Relaxed crystal structures

ErAsTe (Pnma), relaxed in r2SCAN:
{"group": "Pnma", "cell": {"a": 7.483, "b": 4.034, "c": 9.838}, "sites": [["Er", "4c", 0.2335, 0.25, 0.1588], ["As", "4c", 0.0961, 0.25, 0.4603], ["Te", "4c", 0.0837, 0.25, 0.8517]]}

ZrOsAs (F-43m), relaxed in r2SCAN:
{"group": "F-43m", "cell": {"a": 6.127}, "sites": [["Zr", "4a", 0, 0, 0], ["Os", "4c", 0.25, 0.25, 0.25], ["As", "4b", 0.5, 0.5, 0.5]]}

ZrIrAs (F-43m), relaxed in r2SCANh:
{"group": "F-43m", "cell": {"a": 6.107}, "sites": [["Zr", "4a", 0, 0, 0], ["Ir", "4c", 0.25, 0.25, 0.25], ["As", "4b", 0.5, 0.5, 0.5]]}

KSnAs (P63mc), relaxed in r2SCAN:
{"group": "P6_3mc", "cell": {"a": 4.146, "c": 12.785}, "sites": [["K", "2b", "1/3", "2/3", 0], ["Sn", "2a", 0, 0, 0.2194], ["As", "2b", "1/3", "2/3", 0.3223]]}

LaAsTe (Pnma), relaxed in r2SCAN:
{"group": "Pnma", "cell": {"a": 7.941, "b": 4.198, "c": 10.406}, "sites": [["La", "4c", 0.2238, 0.25, 0.1557], ["As", "4c", 0.0871, 0.25, 0.4615], ["Te", "4c", 0.0915, 0.25, 0.8488]]}

NaSrAs (P-62m), relaxed in r2SCAN:
{"group": "P-62m", "cell": {"a": 7.816, "c": 4.585}, "sites": [["Na", "3f", 0.2418, 0, 0], ["Sr", "3g", 0.5849, 0, 0.5], ["As", "1b", 0, 0, 0.5], ["As", "2c", "1/3", "2/3", 0]]}

AuGeAs (C2), relaxed in r2SCAN:
{"group": "C2", "cell": {"a": 7.523, "b": 6.259, "c": 6.341, "beta": 118.67}, "sites": [["Au", "4c", 0.2487, 0, 0.2471], ["Ge", "4c", 0.1854, 0.3695, 0.0783], ["As", "4c", 0.1849, 0.1255, 0.5848]]}

ZrIrAs (Pnma), no spin, relaxed in r2SCAN:
{"group": "Pnma", "cell": {"a": 6.654, "b": 3.962, "c": 7.566}, "sites": [["Zr", "4c", 0.026, 0.25, 0.6823], ["Ir", "4c", 0.1412, 0.25, 0.0644], ["As", "4c", 0.257, 0.25, 0.3793]]}
